Relaxed surfaces of Cs2Zn3SnP4 (Ibam)

Miller indices refer to the conventional cell with roughly a = 5.7 Å, b = 11.5 Å, c = 14.6 Å. A slab's termination, or an adsorbate's site, needn't be the most stable one. Unless it was free, the lattice is the bulk crystal's, which may come from another functional.

A (120) slab (20 Cs, 40 P, 10 Sn and 30 Zn atoms), relaxed in r2SCAN+rVV10:
100
Lattice="14.8789 0 0 0 16.3779 0 0 0 24.7325" pbc="T T F"
Zn 3.037 10.237 7.899
Zn 11.842 10.237 7.899
P 2.484 4.205 8.101
P 12.395 4.205 8.101
P 2.581 12.423 8.131
P 12.298 12.423 8.131
P 2.359 0.015 8.228
P 12.52 0.015 8.228
Sn 3.676 2.079 8.174
Sn 11.203 2.079 8.174
P 2.386 8.158 8.228
P 12.493 8.158 8.228
Cs 7.439 4.173 8.324
Cs 7.439 16.302 8.262
Zn 3.665 14.501 8.445
Zn 11.214 14.501 8.445
Cs 7.439 8.266 8.533
Cs 7.439 12.204 8.508
Zn 3.603 6.241 8.563
Zn 11.276 6.241 8.563
P 5.273 2.004 10.131
P 9.606 2.004 10.131
Cs 0 2.161 10.063
Cs 0 6.211 10.107
Zn 3.795 4.103 10.24
Zn 11.084 4.103 10.24
Zn 3.644 8.519 10.222
Zn 11.235 8.519 10.222
Cs 0 10.247 10.213
Cs 0 14.344 10.154
P 5.247 6.158 10.296
P 9.632 6.158 10.296
Sn 3.84 12.187 10.31
Sn 11.039 12.187 10.31
P 5.225 14.348 10.297
P 9.654 14.348 10.297
Zn 3.744 0.032 10.378
Zn 11.135 0.032 10.378
P 5.293 10.189 10.642
P 9.586 10.189 10.642
Cs 7.439 0.01 12.247
Zn 3.803 2.206 12.164
Zn 11.076 2.206 12.164
Cs 7.439 4.181 12.227
P 2.345 0.106 12.344
P 12.534 0.106 12.344
P 2.33 4.13 12.26
P 12.549 4.13 12.26
Sn 3.778 6.2 12.366
Sn 11.1 6.2 12.366
P 2.345 12.294 12.388
P 12.534 12.294 12.388
Zn 3.689 14.389 12.366
Zn 11.19 14.389 12.366
Cs 7.439 8.219 12.506
P 2.33 8.269 12.472
P 12.549 8.269 12.472
Cs 7.439 12.389 12.485
Zn 3.803 10.193 12.569
Zn 11.076 10.193 12.569
P 5.293 2.21 14.091
P 9.586 2.21 14.091
Sn 3.84 0.213 14.423
Sn 11.039 0.213 14.423
P 5.247 6.242 14.437
P 9.632 6.242 14.437
Zn 3.744 12.368 14.355
Zn 11.135 12.368 14.355
P 5.225 14.43 14.435
P 9.654 14.43 14.435
Cs 0 2.153 14.52
Zn 3.644 3.88 14.511
Zn 11.235 3.88 14.511
Zn 3.795 8.296 14.492
Zn 11.084 8.296 14.492
Cs 0 6.188 14.626
P 5.273 10.395 14.602
P 9.606 10.395 14.602
Cs 0 14.434 14.578
Cs 0 10.239 14.67
Cs 7.439 0.196 16.224
Cs 7.439 4.134 16.199
Zn 3.603 6.158 16.169
Zn 11.276 6.158 16.169
Zn 3.665 14.277 16.287
Zn 11.214 14.277 16.287
Cs 7.439 8.226 16.408
P 2.386 4.242 16.504
P 12.493 4.242 16.504
P 2.359 12.385 16.505
P 12.52 12.385 16.505
Cs 7.439 12.476 16.471
P 2.484 8.194 16.632
P 12.395 8.194 16.632
Sn 3.676 10.321 16.558
Sn 11.203 10.321 16.558
P 2.581 16.354 16.601
P 12.298 16.354 16.601
Zn 3.037 2.163 16.833
Zn 11.842 2.163 16.833

A (120) slab (32 Cs, 64 P, 16 Sn and 48 Zn atoms), relaxed in r2SCAN+rVV10 with the first 72 atoms held:
160
Lattice="14.8789 0 0 0 16.3779 0 0 0 30.874" pbc="T T F"
Cs 7.439 4.138 12.341
Cs 7.439 0.033 12.352
P 2.263 0.088 12.353
P 12.616 0.088 12.353
P 2.263 4.139 12.397
P 12.616 4.139 12.397
Sn 3.72 6.2 12.366
Sn 11.159 6.2 12.366
Cs 7.439 8.262 12.391
Zn 3.72 10.213 12.448
Zn 11.159 10.213 12.448
P 2.263 12.311 12.38
P 12.616 12.311 12.38
Cs 7.439 12.367 12.381
Zn 3.72 14.389 12.366
Zn 11.159 14.389 12.366
Zn 3.72 12.442 14.331
Zn 11.159 12.442 14.331
Sn 3.72 0.077 14.413
Sn 11.159 0.077 14.413
Cs 0 2.139 14.438
P 5.177 2.138 14.383
P 9.702 2.138 14.383
Cs 0 6.244 14.428
P 5.177 6.189 14.427
P 9.702 6.189 14.427
Zn 3.72 8.266 14.413
Zn 11.159 8.266 14.413
Cs 0 10.288 14.399
P 5.177 10.344 14.4
P 9.702 10.344 14.4
Cs 0 14.393 14.388
P 5.177 14.395 14.444
P 9.702 14.395 14.444
Zn 3.72 4.091 14.495
Zn 11.159 4.091 14.495
P 2.263 4.221 16.447
Cs 7.439 4.166 16.446
P 12.616 4.221 16.447
Zn 3.72 6.32 16.379
Zn 11.159 6.32 16.379
Cs 7.439 8.271 16.436
P 2.263 12.393 16.43
P 12.616 12.393 16.43
P 2.263 0.067 16.474
Cs 7.439 0.122 16.475
P 12.616 0.067 16.474
Zn 3.72 2.144 16.461
Zn 11.159 2.144 16.461
P 2.263 8.272 16.491
P 12.616 8.272 16.491
Sn 3.72 10.333 16.461
Sn 11.159 10.333 16.461
Cs 7.439 12.395 16.486
Zn 3.72 14.346 16.543
Zn 11.159 14.346 16.543
Zn 3.72 0.197 18.426
Zn 11.159 0.197 18.426
Cs 0 2.149 18.483
Sn 3.72 4.211 18.508
Sn 11.159 4.211 18.508
Cs 0 6.273 18.533
P 5.177 6.271 18.477
P 9.702 6.271 18.477
P 5.177 10.322 18.521
P 9.702 10.322 18.521
Cs 0 10.377 18.522
Zn 3.72 12.4 18.508
Zn 11.159 12.4 18.508
Cs 0 14.422 18.493
P 5.177 14.477 18.494
P 9.702 14.477 18.494
P 2.53 8.196 8.092
P 12.349 8.196 8.092
P 2.684 12.363 8.068
P 12.195 12.363 8.068
P 2.494 4.199 8.235
P 12.385 4.199 8.235
P 2.407 0.011 8.273
P 12.472 0.011 8.273
Sn 3.703 2.083 8.289
Sn 11.176 2.083 8.289
Zn 3.586 10.202 8.268
Zn 11.293 10.202 8.268
Cs 7.439 4.137 8.435
Cs 7.439 8.214 8.444
Cs 7.439 12.263 8.401
Zn 3.678 14.458 8.442
Zn 11.201 14.458 8.442
Cs 7.439 16.357 8.37
Zn 3.626 6.26 8.603
Zn 11.253 6.26 8.603
Cs 0 10.282 9.741
Cs 0 6.279 9.938
Cs 0 14.296 10.019
Cs 0 2.154 10.075
P 5.241 2.005 10.315
P 9.638 2.005 10.315
Zn 3.546 8.423 10.26
Zn 11.333 8.423 10.26
Sn 3.787 12.279 10.335
Sn 11.091 12.279 10.335
P 5.248 14.384 10.343
P 9.631 14.384 10.343
Zn 3.742 0.005 10.434
Zn 11.137 0.005 10.434
Zn 3.792 4.092 10.354
Zn 11.087 4.092 10.354
P 5.255 6.132 10.358
P 9.624 6.132 10.358
P 5.226 10.216 10.404
P 9.653 10.216 10.404
Zn 3.702 2.193 12.322
Zn 11.177 2.193 12.322
P 2.245 8.258 12.38
P 12.634 8.258 12.38
P 5.195 2.153 18.494
P 9.684 2.153 18.494
Zn 3.738 8.218 18.552
Zn 11.141 8.218 18.552
Zn 3.698 10.405 20.44
Zn 11.181 10.405 20.44
P 2.214 0.194 20.47
P 12.665 0.194 20.47
P 2.185 4.278 20.516
P 12.694 4.278 20.516
Zn 3.647 6.319 20.52
Zn 11.232 6.319 20.52
P 2.191 12.404 20.531
P 12.688 12.404 20.531
Sn 3.652 14.51 20.539
Sn 11.227 14.51 20.539
Zn 3.893 1.987 20.614
Zn 10.986 1.987 20.614
P 2.199 8.405 20.559
P 12.68 8.405 20.559
Cs 7.439 8.256 20.799
Cs 7.439 4.131 20.936
Cs 7.439 12.492 20.855
Cs 7.439 0.129 21.133
Zn 3.813 4.15 22.271
Zn 11.065 4.15 22.271
Cs 0 2.197 22.43
Cs 0 6.273 22.439
Zn 3.761 12.33 22.432
Zn 11.118 12.33 22.432
Cs 0 10.431 22.504
Cs 0 14.525 22.473
Zn 3.853 0.209 22.606
Zn 11.026 0.209 22.606
P 4.945 6.212 22.639
P 9.934 6.212 22.639
Sn 3.737 8.328 22.585
Sn 11.142 8.328 22.585
P 5.033 10.399 22.601
P 9.846 10.399 22.601
P 4.91 2.214 22.782
P 9.969 2.214 22.782
P 4.755 14.425 22.806
P 10.124 14.425 22.806
